Relaxed structures: Be3La2P4

In Be3La2P4, every P atom was replaced by As or Sb. Each began in the structure of Be3La2P4, and the atoms and the lattice relaxed within its symmetry.

Be3La2P4 (P-6m2), unstable to distortion according to a learned potential, relaxed in PBEsol (GPAW):
{"group": "P-6m2", "cell": {"a": 7.374, "c": 4.16}, "sites": [["Be", "3j", 0.1595, 0.3189, 0], ["La", "1d", "1/3", "2/3", 0.5], ["La", "1f", "2/3", "1/3", 0.5], ["P", "1a", 0, 0, 0], ["P", "3j", 0.0015, 0.5008, 0]]}
